Relaxed structures from a DFT study of these cases:
- RuO4 adsorbed on a full inhibitor layer of pyrrole (bound by pyrrole → C4H4N* + ½ H2; 3.9 per nm²) on bare TiN(100)
- the reaction RuO4 → RuO3* + O* at a full inhibitor layer of pyrrole (bound by pyrrole → C4H4N* + ½ H2; 3.9 per nm²), less one molecule per cell, on bare TiN(100)

They can include metastable forms and reference structures, such as a clean host or a free molecule. Learned potentials proposed many of the starting structures, and made any amorphous part.

A slab (C24H24N86O4RuTi80), relaxed in r2SCAN+rVV10 with the first 80 atoms held:
219
Lattice="13.3585 0 0 0 13.3585 0 0 0 25" pbc="T T F"
N 0 0 6
N 6.679 0 6
Ti 4.676 0.668 6
Ti 11.355 0.668 6
N 2.672 1.336 6
N 9.351 1.336 6
Ti 0.668 2.004 6
Ti 7.347 2.004 6
N 5.343 2.672 6
N 12.023 2.672 6
Ti 3.34 3.34 6
Ti 10.019 3.34 6
N 1.336 4.008 6
N 8.015 4.008 6
Ti 6.011 4.676 6
Ti 12.691 4.676 6
N 4.008 5.343 6
N 10.687 5.343 6
Ti 2.004 6.011 6
Ti 8.683 6.011 6
N 0 6.679 6
N 6.679 6.679 6
Ti 4.676 7.347 6
Ti 11.355 7.347 6
N 2.672 8.015 6
N 9.351 8.015 6
Ti 0.668 8.683 6
Ti 7.347 8.683 6
N 5.343 9.351 6
N 12.023 9.351 6
Ti 3.34 10.019 6
Ti 10.019 10.019 6
N 1.336 10.687 6
N 8.015 10.687 6
Ti 6.011 11.355 6
Ti 12.691 11.355 6
N 4.008 12.023 6
N 10.687 12.023 6
Ti 2.004 12.691 6
Ti 8.683 12.691 6
Ti 0 0 8.112
Ti 6.679 0 8.112
N 4.676 0.668 8.112
N 11.355 0.668 8.112
Ti 2.672 1.336 8.112
Ti 9.351 1.336 8.112
N 0.668 2.004 8.112
N 7.347 2.004 8.112
Ti 5.343 2.672 8.112
Ti 12.023 2.672 8.112
N 3.34 3.34 8.112
N 10.019 3.34 8.112
Ti 1.336 4.008 8.112
Ti 8.015 4.008 8.112
N 6.011 4.676 8.112
N 12.691 4.676 8.112
Ti 4.008 5.343 8.112
Ti 10.687 5.343 8.112
N 2.004 6.011 8.112
N 8.683 6.011 8.112
Ti 0 6.679 8.112
Ti 6.679 6.679 8.112
N 4.676 7.347 8.112
N 11.355 7.347 8.112
Ti 2.672 8.015 8.112
Ti 9.351 8.015 8.112
N 0.668 8.683 8.112
N 7.347 8.683 8.112
Ti 5.343 9.351 8.112
Ti 12.023 9.351 8.112
N 3.34 10.019 8.112
N 10.019 10.019 8.112
Ti 1.336 10.687 8.112
Ti 8.015 10.687 8.112
N 6.011 11.355 8.112
N 12.691 11.355 8.112
Ti 4.008 12.023 8.112
Ti 10.687 12.023 8.112
N 2.004 12.691 8.112
N 8.683 12.691 8.112
N 0.001 0.004 10.217
Ti 4.695 0.697 10.227
Ti 11.389 0.69 10.235
Ti 0.641 1.986 10.225
Ti 7.355 2.039 10.225
N 12.024 2.673 10.225
Ti 3.347 3.337 10.216
N 8.015 4.012 10.228
Ti 6.032 4.631 10.221
Ti 12.657 4.665 10.227
N 10.682 5.34 10.24
Ti 1.986 6.015 10.191
Ti 8.705 5.992 10.234
Ti 11.339 7.324 10.209
Ti 4.679 7.383 10.235
N 2.669 8.012 10.246
Ti 0.666 8.692 10.229
Ti 7.365 8.681 10.223
Ti 3.323 10.018 10.228
Ti 10.014 9.998 10.223
N 8.02 10.691 10.247
Ti 6.007 11.311 10.23
Ti 12.721 11.388 10.234
N 4.003 12.03 10.249
Ti 1.961 12.684 10.229
Ti 8.688 12.711 10.211
N 2.667 1.333 10.257
N 9.356 1.339 10.267
N 5.343 2.671 10.258
Ti 10.013 3.34 10.252
N 1.33 4.005 10.264
N 4.019 5.348 10.254
N 6.681 6.671 10.251
N 13.352 6.68 10.258
N 9.352 8.009 10.256
N 5.343 9.349 10.25
N 12.021 9.354 10.267
N 1.334 10.685 10.257
N 10.692 12.025 10.266
N 6.681 13.356 10.256
N 12.692 4.68 12.248
Ti 3.998 5.337 12.248
N 2.035 6.006 12.22
Ti 6.67 6.698 12.234
Ti 4.012 12.019 12.232
N 4.679 0.647 12.326
N 11.35 0.659 12.26
Ti 2.682 1.354 12.256
N 0.701 2.033 12.331
N 7.332 1.989 12.286
N 10.005 3.343 12.284
N 3.319 3.351 12.308
Ti 1.353 4.047 12.313
N 8.654 6.033 12.301
N 11.365 7.343 12.328
Ti 2.674 7.992 12.267
N 0.653 8.663 12.312
N 7.362 8.672 12.322
Ti 12.01 9.347 12.268
N 3.33 10.021 12.323
N 10.024 10.05 12.316
Ti 8.018 10.676 12.253
N 12.676 11.33 12.333
Ti 10.666 12.032 12.279
N 2.043 12.688 12.322
N 8.681 12.686 12.288
Ti 6.695 13.342 12.262
N 5.995 4.683 12.365
Ti 0.018 6.684 12.411
N 4.674 7.34 12.357
N 6.016 11.357 12.357
Ti 9.352 1.328 12.457
Ti 5.311 2.644 12.475
Ti 9.347 8.028 12.492
Ti 5.339 9.354 12.458
Ti 1.328 10.667 12.494
Ti 12.076 2.642 12.619
Ti 10.704 5.401 12.618
Ti 7.945 4.012 12.676
Ti 0.03 13.342 12.796
Ru 9.971 3.086 14.251
O 10.612 5.011 14.298
O 0.013 0.005 14.418
O 11.937 2.593 14.354
O 8.066 3.836 14.394
N 0.501 6.359 14.426
N 5.034 2.505 14.497
N 9.566 8.173 14.478
N 5.39 9.35 14.489
N 1.23 10.567 14.483
H 3.923 0.657 14.649
N 9.37 1.136 14.631
H 13.302 4.292 14.633
C 0.752 5.012 14.664
H 11.315 0.22 14.835
H 11.628 7.658 14.824
C 10.243 0.074 14.899
C 1.612 7.034 14.865
H 5.139 7.269 14.884
H 1.629 8.12 14.881
H 3.327 10.533 14.931
H 12.477 10.561 14.876
H 5.677 11.424 14.906
C 8.093 0.715 15.014
H 7.272 1.42 15.006
H 7.599 8.868 14.956
C 4.212 1.582 15.129
H 5.946 4.308 15.189
C 2.017 4.851 15.223
C 10.749 8.162 15.193
C 5.28 8.249 15.309
C 8.617 8.762 15.287
C 5.585 10.432 15.32
C 0.114 10.475 15.286
C 2.326 10.537 15.326
C 5.288 3.488 15.427
C 2.567 6.143 15.351
C 9.522 12.367 15.395
C 8.164 12.777 15.477
H 2.45 3.922 15.568
H 9.928 11.421 15.725
H 3.495 6.407 15.83
H 7.354 12.2 15.888
C 3.975 1.97 16.431
C 10.542 8.721 16.438
C 9.179 9.096 16.502
C 4.669 3.188 16.623
C 5.397 8.624 16.63
C 5.587 10.027 16.637
C 0.49 10.385 16.605
C 1.911 10.434 16.631
H 3.383 1.428 17.153
H 11.284 8.811 17.215
H 8.659 9.547 17.333
H 4.719 3.774 17.528
H 5.365 7.967 17.485
H 13.186 10.323 17.453
H 2.553 10.383 17.496
H 5.701 10.665 17.501
